Relaxed surfaces of N19Ti16 (Fmmm)

Miller indices refer to the conventional cell with roughly a = 4.2 Å, b = 12.6 Å, c = 57.1 Å. A slab's termination, or an adsorbate's site, needn't be the most stable one. Unless it was free, the lattice is the bulk crystal's, which may come from another functional.

A (001) slab (38 N and 32 Ti atoms), relaxed in r2SCAN with the first 51 atoms held:
70
Lattice="4.1603 0 0 2.0802 6.2769 0 0 0 41.4424" pbc="T T F"
Ti 2.08 0 11.606
Ti 4.16 2.025 11.668
N 2.08 2.096 11.74
N 4.16 4.181 11.74
Ti 2.08 4.252 11.668
N 0 0 11.809
N 2.08 0 13.766
N 4.16 2.094 13.849
N 2.08 4.183 13.849
Ti 2.08 2.029 13.924
Ti 4.16 4.247 13.924
Ti 0 0 13.978
N 0 0 15.961
Ti 4.16 1.97 15.962
N 2.08 2.154 15.959
N 4.16 4.123 15.959
Ti 2.08 4.307 15.962
Ti 0 0 17.946
Ti 2.08 2.031 17.996
Ti 4.16 4.246 17.996
N 2.08 0 18.15
N 4.16 2.095 18.071
N 2.08 4.182 18.071
N 0 0 20.111
N 2.08 2.095 20.19
N 4.16 4.182 20.19
Ti 2.08 0 20.315
Ti 4.16 2.031 20.265
Ti 2.08 4.246 20.265
N 2.08 0 22.3
Ti 2.08 1.97 22.299
N 4.16 2.154 22.302
N 2.08 4.123 22.302
Ti 4.16 4.307 22.299
Ti 2.08 0 24.283
Ti 4.16 2.029 24.337
Ti 2.08 4.247 24.337
N 2.08 2.094 24.412
N 4.16 4.183 24.412
N 0 0 24.494
N 2.08 0 26.452
N 4.16 2.096 26.521
N 2.08 4.181 26.521
Ti 2.08 2.025 26.593
Ti 4.16 4.252 26.593
Ti 0 0 26.655
Ti 4.16 1.955 28.625
N 2.08 2.141 28.647
N 4.16 4.135 28.647
Ti 2.08 4.321 28.625
N 0 0 28.665
N 0 0 7.311
N 2.08 2.095 7.513
N 4.16 4.182 7.513
Ti 2.08 0 7.656
Ti 4.16 2.041 7.668
Ti 2.08 4.236 7.668
N 2.08 0 9.588
Ti 2.08 1.972 9.638
N 4.16 2.142 9.606
N 2.08 4.135 9.606
Ti 4.16 4.305 9.638
Ti 0 0 30.649
Ti 2.08 2.045 30.578
Ti 4.16 4.232 30.578
N 4.16 2.105 30.744
N 2.08 4.172 30.744
N 2.08 0 30.915
N 0 0 33.035
N 0 0 34.132

A (010) slab (76 N and 64 Ti atoms), relaxed in r2SCAN:
140
Lattice="4.1603 0 0 2.0802 28.8205 0 0 0 25.2851" pbc="T T F"
N 4.16 11.287 7.159
N 2.08 17.534 7.159
N 2.08 5.047 7.264
N 4.16 23.773 7.264
N 4.16 7.143 7.375
N 2.08 9.208 7.381
N 2.08 13.372 7.362
N 4.16 15.448 7.362
N 4.16 19.613 7.381
N 2.08 21.677 7.375
N 4.16 3.003 7.459
Ti 4.16 9.245 7.533
Ti 2.08 11.292 7.51
Ti 4.16 13.325 7.519
Ti 2.08 15.496 7.519
Ti 4.16 17.529 7.51
Ti 2.08 19.576 7.533
N 2.08 25.818 7.459
Ti 2.08 3.161 7.617
Ti 4.16 5.059 7.575
Ti 2.08 7.1 7.552
Ti 4.16 21.721 7.552
Ti 2.08 23.761 7.575
Ti 4.16 25.66 7.617
N 2.08 11.288 9.446
N 4.16 17.532 9.446
N 4.16 0.551 9.509
N 2.08 2.801 9.509
Ti 4.16 3.029 9.538
N 4.16 4.999 9.484
Ti 4.16 7.002 9.523
N 2.08 7.171 9.478
N 4.16 9.155 9.47
Ti 2.08 9.329 9.502
Ti 2.08 13.254 9.491
N 4.16 13.416 9.459
N 2.08 15.405 9.459
Ti 4.16 15.567 9.491
Ti 4.16 19.492 9.502
N 2.08 19.665 9.47
N 4.16 21.65 9.478
Ti 2.08 21.819 9.523
N 2.08 23.821 9.484
Ti 2.08 25.792 9.538
N 4.16 26.019 9.509
N 2.08 28.27 9.509
Ti 4.16 5.04 11.465
Ti 2.08 7.047 11.539
Ti 4.16 9.268 11.529
Ti 2.08 11.292 11.459
Ti 4.16 13.305 11.522
Ti 2.08 15.515 11.522
Ti 4.16 17.528 11.459
Ti 2.08 19.553 11.529
Ti 4.16 21.774 11.539
Ti 2.08 23.78 11.465
N 4.16 2.9 11.616
Ti 2.08 3.085 11.588
N 2.08 5.004 11.649
N 4.16 7.124 11.608
N 2.08 9.196 11.596
N 2.08 13.374 11.594
N 4.16 15.447 11.594
N 4.16 19.624 11.596
N 2.08 21.697 11.608
N 4.16 23.816 11.649
Ti 4.16 25.736 11.588
N 2.08 25.921 11.616
N 4.16 11.285 11.662
N 2.08 17.536 11.662
N 4.16 5.004 13.637
N 2.08 11.285 13.623
N 4.16 17.536 13.623
N 2.08 23.816 13.637
N 2.08 2.9 13.669
Ti 4.16 3.085 13.697
Ti 4.16 7.047 13.746
N 2.08 7.124 13.677
N 4.16 9.196 13.689
N 4.16 13.374 13.691
N 2.08 15.447 13.691
N 2.08 19.624 13.689
N 4.16 21.697 13.677
Ti 2.08 21.774 13.746
Ti 2.08 25.736 13.697
N 4.16 25.921 13.669
Ti 2.08 5.04 13.82
Ti 2.08 9.268 13.756
Ti 4.16 11.292 13.827
Ti 2.08 13.305 13.763
Ti 4.16 15.515 13.763
Ti 2.08 17.528 13.827
Ti 4.16 19.553 13.756
Ti 4.16 23.78 13.82
Ti 2.08 3.029 15.748
Ti 4.16 25.792 15.748
N 2.08 0.551 15.776
N 4.16 2.801 15.776
N 2.08 4.999 15.801
Ti 2.08 7.002 15.762
N 4.16 7.171 15.807
N 2.08 9.155 15.815
Ti 4.16 9.329 15.783
N 4.16 11.288 15.839
Ti 4.16 13.254 15.794
N 2.08 13.416 15.826
N 4.16 15.405 15.826
Ti 2.08 15.567 15.794
N 2.08 17.532 15.839
Ti 2.08 19.492 15.783
N 4.16 19.665 15.815
N 2.08 21.65 15.807
Ti 4.16 21.819 15.762
N 4.16 23.821 15.801
N 2.08 26.019 15.776
N 4.16 28.27 15.776
Ti 4.16 3.161 17.668
Ti 2.08 5.059 17.71
Ti 4.16 7.1 17.734
Ti 2.08 21.721 17.734
Ti 4.16 23.761 17.71
Ti 2.08 25.66 17.668
N 2.08 3.003 17.826
Ti 2.08 9.245 17.752
Ti 4.16 11.292 17.775
Ti 2.08 13.325 17.766
Ti 4.16 15.496 17.766
Ti 2.08 17.529 17.775
Ti 4.16 19.576 17.752
N 4.16 25.818 17.826
N 2.08 7.143 17.91
N 4.16 9.208 17.904
N 4.16 13.372 17.923
N 2.08 15.448 17.923
N 2.08 19.613 17.904
N 4.16 21.677 17.91
N 4.16 5.047 18.021
N 2.08 23.773 18.021
N 2.08 11.287 18.126
N 4.16 17.534 18.126

A (100) slab (190 N and 160 Ti atoms), relaxed in r2SCAN:
350
Lattice="12.5538 0 0 6.2769 28.8205 0 0 0 23.0206" pbc="T T F"
N 12.554 0.554 7.147
N 12.554 4.953 7.149
N 6.277 11.283 7.057
N 12.554 17.538 7.057
N 6.277 23.868 7.149
N 6.277 28.266 7.147
N 2.098 7.096 7.31
N 10.456 7.096 7.31
N 6.277 7.245 7.319
N 12.554 9.049 7.317
N 4.195 9.198 7.31
N 8.359 9.198 7.31
N 10.321 11.277 7.316
N 14.787 11.277 7.316
N 4.191 13.363 7.311
N 8.363 13.363 7.311
N 12.554 13.502 7.317
N 6.277 15.318 7.317
N 10.468 15.458 7.311
N 14.64 15.458 7.311
N 4.044 17.544 7.316
N 8.51 17.544 7.316
N 10.472 19.622 7.31
N 14.635 19.622 7.31
N 6.277 19.771 7.317
N 12.554 21.575 7.319
N 8.375 21.724 7.31
N 16.733 21.724 7.31
N 2.13 2.957 7.405
N 10.424 2.957 7.405
N 4.087 5.017 7.351
N 8.466 5.017 7.351
Ti 4.229 7.061 7.424
Ti 8.325 7.061 7.424
Ti 2.023 9.221 7.416
Ti 10.53 9.221 7.416
Ti 4.228 11.272 7.449
Ti 8.326 11.272 7.449
Ti 10.52 13.305 7.415
Ti 14.587 13.305 7.415
Ti 4.243 15.516 7.415
Ti 8.31 15.516 7.415
Ti 10.504 17.549 7.449
Ti 14.603 17.549 7.449
Ti 8.3 19.599 7.416
Ti 16.807 19.599 7.416
Ti 10.506 21.76 7.424
Ti 14.602 21.76 7.424
N 10.364 23.803 7.351
N 14.743 23.803 7.351
N 8.407 25.864 7.405
N 16.701 25.864 7.405
N 6.277 2.752 7.455
Ti 12.554 2.987 7.535
Ti 4.288 3.136 7.478
Ti 8.265 3.136 7.478
Ti 2.011 4.992 7.462
Ti 10.543 4.992 7.462
Ti 12.554 7.028 7.473
Ti 6.277 9.23 7.452
Ti 6.277 13.315 7.45
Ti 12.554 15.506 7.45
Ti 12.554 19.59 7.452
Ti 6.277 21.793 7.473
Ti 8.288 23.828 7.462
Ti 16.82 23.828 7.462
Ti 10.565 25.685 7.478
Ti 14.542 25.685 7.478
Ti 6.277 25.833 7.535
N 12.554 26.068 7.455
N 12.554 2.731 9.402
N 4.185 2.913 9.408
N 8.369 2.913 9.408
N 2.123 4.977 9.423
N 10.431 4.977 9.423
Ti 6.277 6.961 9.439
N 4.181 7.105 9.397
N 8.372 7.105 9.397
N 12.554 7.125 9.414
N 6.277 9.143 9.406
N 2.09 9.175 9.392
Ti 4.239 9.243 9.442
Ti 8.315 9.243 9.442
N 10.464 9.175 9.392
Ti 12.554 9.313 9.443
N 4.138 11.274 9.404
N 8.415 11.274 9.404
Ti 10.591 11.274 9.433
N 12.554 11.27 9.428
Ti 14.517 11.274 9.433
Ti 12.554 13.234 9.436
Ti 4.238 13.308 9.445
Ti 8.316 13.308 9.445
N 6.277 13.407 9.403
N 10.46 13.366 9.388
N 14.647 13.366 9.388
N 12.554 15.414 9.403
N 4.183 15.455 9.388
N 8.371 15.455 9.388
Ti 10.515 15.512 9.445
Ti 14.593 15.512 9.445
Ti 6.277 15.587 9.436
Ti 4.314 17.547 9.433
Ti 8.24 17.547 9.433
N 10.415 17.546 9.404
N 14.692 17.546 9.404
N 6.277 17.55 9.428
Ti 6.277 19.508 9.443
N 8.367 19.645 9.392
Ti 10.516 19.578 9.442
Ti 14.592 19.578 9.442
N 16.741 19.645 9.392
N 12.554 19.677 9.406
N 6.277 21.695 9.414
N 10.458 21.715 9.397
N 14.649 21.715 9.397
Ti 12.554 21.859 9.439
N 8.4 23.843 9.423
N 16.708 23.843 9.423
N 10.462 25.907 9.408
N 14.645 25.907 9.408
N 6.277 26.089 9.402
N 6.277 0.551 9.479
Ti 2.089 3.028 9.461
Ti 6.277 2.985 9.476
Ti 10.465 3.028 9.461
Ti 4.331 5.03 9.471
N 6.277 4.979 9.477
Ti 8.223 5.03 9.471
Ti 2.041 7.03 9.452
Ti 10.513 7.03 9.452
Ti 8.318 21.791 9.452
Ti 16.79 21.791 9.452
Ti 10.607 23.791 9.471
N 12.554 23.842 9.477
Ti 14.5 23.791 9.471
Ti 8.366 25.792 9.461
Ti 12.554 25.836 9.476
Ti 16.742 25.792 9.461
N 12.554 28.27 9.479
N 12.554 0.553 11.51
N 6.277 2.698 11.51
N 2.118 2.833 11.51
N 10.436 2.833 11.51
Ti 12.554 2.949 11.51
Ti 4.236 3.049 11.51
Ti 8.318 3.049 11.51
N 12.554 4.929 11.51
Ti 1.951 4.982 11.51
N 4.116 4.981 11.51
N 8.438 4.981 11.51
Ti 10.603 4.982 11.51
Ti 12.554 6.935 11.51
Ti 4.255 7.032 11.51
Ti 8.299 7.032 11.51
N 2.1 7.094 11.51
N 10.454 7.094 11.51
N 6.277 7.183 11.51
N 12.554 9.085 11.51
N 4.174 9.173 11.51
N 8.38 9.173 11.51
Ti 2.022 9.256 11.51
Ti 6.277 9.312 11.51
Ti 10.532 9.256 11.51
Ti 4.31 11.277 11.51
N 6.277 11.276 11.51
Ti 8.244 11.277 11.51
N 10.381 11.27 11.51
N 14.726 11.27 11.51
Ti 6.277 13.238 11.51
Ti 10.532 13.291 11.51
Ti 14.576 13.291 11.51
N 4.175 13.377 11.51
N 8.379 13.377 11.51
N 12.554 13.445 11.51
N 6.277 15.376 11.51
N 10.452 15.443 11.51
N 14.656 15.443 11.51
Ti 4.255 15.53 11.51
Ti 8.299 15.53 11.51
Ti 12.554 15.583 11.51
Ti 10.587 17.544 11.51
N 12.554 17.545 11.51
Ti 14.521 17.544 11.51
N 4.105 17.551 11.51
N 8.449 17.551 11.51
Ti 12.554 19.508 11.51
Ti 8.299 19.564 11.51
N 10.451 19.648 11.51
N 14.657 19.648 11.51
Ti 16.809 19.564 11.51
N 6.277 19.735 11.51
N 12.554 21.637 11.51
N 8.377 21.727 11.51
N 16.731 21.727 11.51
Ti 10.532 21.788 11.51
Ti 14.576 21.788 11.51
Ti 6.277 21.886 11.51
Ti 8.228 23.838 11.51
N 10.393 23.839 11.51
N 14.715 23.839 11.51
Ti 16.88 23.838 11.51
N 6.277 23.891 11.51
Ti 10.513 25.772 11.51
Ti 14.594 25.772 11.51
Ti 6.277 25.872 11.51
N 8.395 25.988 11.51
N 16.713 25.988 11.51
N 12.554 26.122 11.51
N 6.277 28.267 11.51
N 6.277 0.551 13.542
Ti 6.277 2.985 13.545
Ti 4.331 5.03 13.55
N 6.277 4.979 13.543
Ti 8.223 5.03 13.55
Ti 10.607 23.791 13.55
N 12.554 23.842 13.543
Ti 14.5 23.791 13.55
Ti 12.554 25.836 13.545
N 12.554 28.27 13.542
N 12.554 2.731 13.618
N 4.185 2.913 13.613
N 8.369 2.913 13.613
Ti 2.089 3.028 13.559
Ti 10.465 3.028 13.559
N 2.123 4.977 13.598
N 10.431 4.977 13.598
Ti 2.041 7.03 13.568
Ti 6.277 6.961 13.581
Ti 10.513 7.03 13.568
N 4.181 7.105 13.624
N 8.372 7.105 13.624
N 12.554 7.125 13.606
N 6.277 9.143 13.615
N 2.09 9.175 13.628
Ti 4.239 9.243 13.579
Ti 8.315 9.243 13.579
N 10.464 9.175 13.628
Ti 12.554 9.313 13.578
N 4.138 11.274 13.616
N 8.415 11.274 13.616
Ti 10.591 11.274 13.587
N 12.554 11.27 13.593
Ti 14.517 11.274 13.587
Ti 12.554 13.234 13.585
Ti 4.238 13.308 13.576
Ti 8.316 13.308 13.576
N 6.277 13.407 13.618
N 10.46 13.366 13.633
N 14.647 13.366 13.633
N 12.554 15.414 13.618
N 4.183 15.455 13.633
N 8.371 15.455 13.633
Ti 10.515 15.512 13.576
Ti 14.593 15.512 13.576
Ti 6.277 15.587 13.585
Ti 4.314 17.547 13.587
Ti 8.24 17.547 13.587
N 10.415 17.546 13.616
N 14.692 17.546 13.616
N 6.277 17.55 13.593
Ti 6.277 19.508 13.578
N 8.367 19.645 13.628
Ti 10.516 19.578 13.579
Ti 14.592 19.578 13.579
N 16.741 19.645 13.628
N 12.554 19.677 13.615
N 6.277 21.695 13.606
N 10.458 21.715 13.624
N 14.649 21.715 13.624
Ti 8.318 21.791 13.568
Ti 16.79 21.791 13.568
Ti 12.554 21.859 13.581
N 8.4 23.843 13.598
N 16.708 23.843 13.598
Ti 8.366 25.792 13.559
Ti 16.742 25.792 13.559
N 10.462 25.907 13.613
N 14.645 25.907 13.613
N 6.277 26.089 13.618
Ti 12.554 2.987 15.485
Ti 4.288 3.136 15.543
Ti 8.265 3.136 15.543
Ti 12.554 7.028 15.548
Ti 6.277 21.793 15.548
Ti 10.565 25.685 15.543
Ti 14.542 25.685 15.543
Ti 6.277 25.833 15.485
N 6.277 2.752 15.566
N 2.13 2.957 15.615
N 10.424 2.957 15.615
Ti 2.011 4.992 15.558
Ti 10.543 4.992 15.558
Ti 4.229 7.061 15.596
Ti 8.325 7.061 15.596
Ti 2.023 9.221 15.605
Ti 6.277 9.23 15.568
Ti 10.53 9.221 15.605
Ti 4.228 11.272 15.572
Ti 8.326 11.272 15.572
Ti 6.277 13.315 15.57
Ti 10.52 13.305 15.605
Ti 14.587 13.305 15.605
Ti 4.243 15.516 15.605
Ti 8.31 15.516 15.605
Ti 12.554 15.506 15.57
Ti 10.504 17.549 15.572
Ti 14.603 17.549 15.572
Ti 8.3 19.599 15.605
Ti 12.554 19.59 15.568
Ti 16.807 19.599 15.605
Ti 10.506 21.76 15.596
Ti 14.602 21.76 15.596
Ti 8.288 23.828 15.558
Ti 16.82 23.828 15.558
N 8.407 25.864 15.615
N 16.701 25.864 15.615
N 12.554 26.068 15.566
N 4.087 5.017 15.669
N 8.466 5.017 15.669
N 2.098 7.096 15.71
N 10.456 7.096 15.71
N 6.277 7.245 15.702
N 12.554 9.049 15.703
N 4.195 9.198 15.71
N 8.359 9.198 15.71
N 10.321 11.277 15.705
N 14.787 11.277 15.705
N 4.191 13.363 15.71
N 8.363 13.363 15.71
N 12.554 13.502 15.703
N 6.277 15.318 15.703
N 10.468 15.458 15.71
N 14.64 15.458 15.71
N 4.044 17.544 15.705
N 8.51 17.544 15.705
N 10.472 19.622 15.71
N 14.635 19.622 15.71
N 6.277 19.771 15.703
N 12.554 21.575 15.702
N 8.375 21.724 15.71
N 16.733 21.724 15.71
N 10.364 23.803 15.669
N 14.743 23.803 15.669
N 12.554 0.554 15.874
N 12.554 4.953 15.871
N 6.277 23.868 15.871
N 6.277 28.266 15.874
N 6.277 11.283 15.963
N 12.554 17.538 15.963

A (011) slab (76 N and 64 Ti atoms), relaxed in r2SCAN with the first 78 atoms held:
140
Lattice="4.1603 0 0 0 29.4961 0 0 0 29.8899" pbc="T T F"
Ti 2.08 13.902 11.626
N 0 13.703 11.67
N 0 2.99 11.811
Ti 0 22.437 11.769
N 2.08 22.499 11.945
Ti 2.08 3.052 11.988
Ti 0 11.587 12.13
N 2.08 11.786 12.087
N 2.08 0.952 12.291
Ti 0 1.125 12.316
Ti 2.08 20.467 12.269
N 0 20.411 12.353
N 0 9.648 12.553
Ti 0 18.263 12.753
N 2.08 18.35 12.801
N 2.08 7.503 13.02
Ti 0 7.71 12.975
Ti 2.08 16.26 13.129
N 0 16.302 13.308
N 0 5.59 13.436
Ti 2.08 5.392 13.48
N 2.08 24.976 13.483
Ti 0 14.285 13.621
Ti 0 24.83 13.578
N 2.08 14.225 13.7
N 2.08 3.428 13.907
N 0 22.923 13.894
Ti 2.08 12.068 14.104
Ti 2.08 22.941 14.08
N 0 12.155 14.151
Ti 2.08 1.482 14.331
N 0 1.234 14.385
Ti 0 20.941 14.445
N 2.08 20.855 14.391
Ti 0 10.068 14.477
N 2.08 10.104 14.658
N 0 18.795 14.841
N 2.08 28.699 14.828
Ti 2.08 18.735 14.921
N 0 8.03 15.048
Ti 2.08 8.089 14.969
N 2.08 27.621 15.062
N 2.08 16.721 15.232
Ti 0 5.884 15.445
Ti 0 16.757 15.413
N 2.08 5.969 15.499
N 0 25.591 15.505
Ti 2.08 25.343 15.559
N 0 14.669 15.739
Ti 2.08 3.884 15.809
Ti 2.08 14.757 15.786
N 0 3.901 15.996
N 2.08 23.396 15.983
N 2.08 12.599 16.19
Ti 0 1.995 16.312
Ti 0 12.539 16.269
N 2.08 1.848 16.407
Ti 2.08 21.433 16.41
N 0 21.234 16.453
N 0 10.523 16.582
Ti 2.08 10.565 16.761
Ti 0 19.115 16.915
N 2.08 19.321 16.87
N 2.08 8.474 17.089
Ti 0 8.561 17.136
N 0 17.177 17.337
N 0 6.413 17.537
Ti 2.08 6.358 17.621
Ti 0 25.7 17.573
N 2.08 25.873 17.599
N 2.08 15.039 17.803
Ti 0 15.237 17.76
N 2.08 4.326 17.944
Ti 2.08 23.773 17.902
Ti 0 4.387 18.121
N 0 23.835 18.079
N 0 13.122 18.22
Ti 2.08 12.923 18.264
N 0 23.489 7.421
Ti 2.08 23.369 7.614
N 2.08 21.451 7.685
Ti 0 21.512 7.989
N 0 19.426 8.245
Ti 2.08 19.508 8.407
N 2.08 17.401 8.7
N 0 27.325 8.682
N 0 15.311 8.947
Ti 0 17.403 8.858
N 0 26.251 8.909
Ti 2.08 15.387 9.279
Ti 0 23.936 9.45
N 2.08 24.149 9.383
N 2.08 13.305 9.591
Ti 0 13.385 9.739
N 0 21.996 9.838
N 0 11.252 10.043
Ti 2.08 11.242 10.212
N 2.08 9.154 10.321
N 2.08 19.868 10.302
Ti 0 20.052 10.309
Ti 0 9.234 10.651
N 0 17.924 10.725
Ti 2.08 17.751 10.795
N 0 7.138 10.946
Ti 2.08 7.208 11.09
N 2.08 15.815 11.163
N 2.08 5.077 11.368
Ti 2.08 24.358 11.465
N 0 24.543 11.469
Ti 0 5.081 11.569
Ti 0 21.744 18.321
N 0 2.279 18.432
Ti 2.08 2.462 18.428
N 2.08 21.748 18.522
N 2.08 11.009 18.727
Ti 2.08 19.616 18.8
N 0 19.686 18.944
Ti 2.08 9.074 19.096
N 0 8.901 19.166
Ti 0 17.591 19.239
Ti 0 6.777 19.583
N 2.08 6.955 19.589
N 2.08 17.67 19.569
Ti 2.08 15.583 19.678
N 0 15.572 19.847
N 0 4.829 20.058
Ti 0 13.439 20.151
N 2.08 13.519 20.298
Ti 0 2.936 20.434
N 2.08 2.648 20.511
Ti 2.08 11.437 20.611
N 0 11.513 20.944
Ti 0 9.421 21.033
N 2.08 9.423 21.19
Ti 2.08 7.316 21.485
N 0 7.4 21.65
Ti 0 5.321 21.919
N 2.08 5.369 22.213
Ti 2.08 3.442 22.272
N 0 3.326 22.454
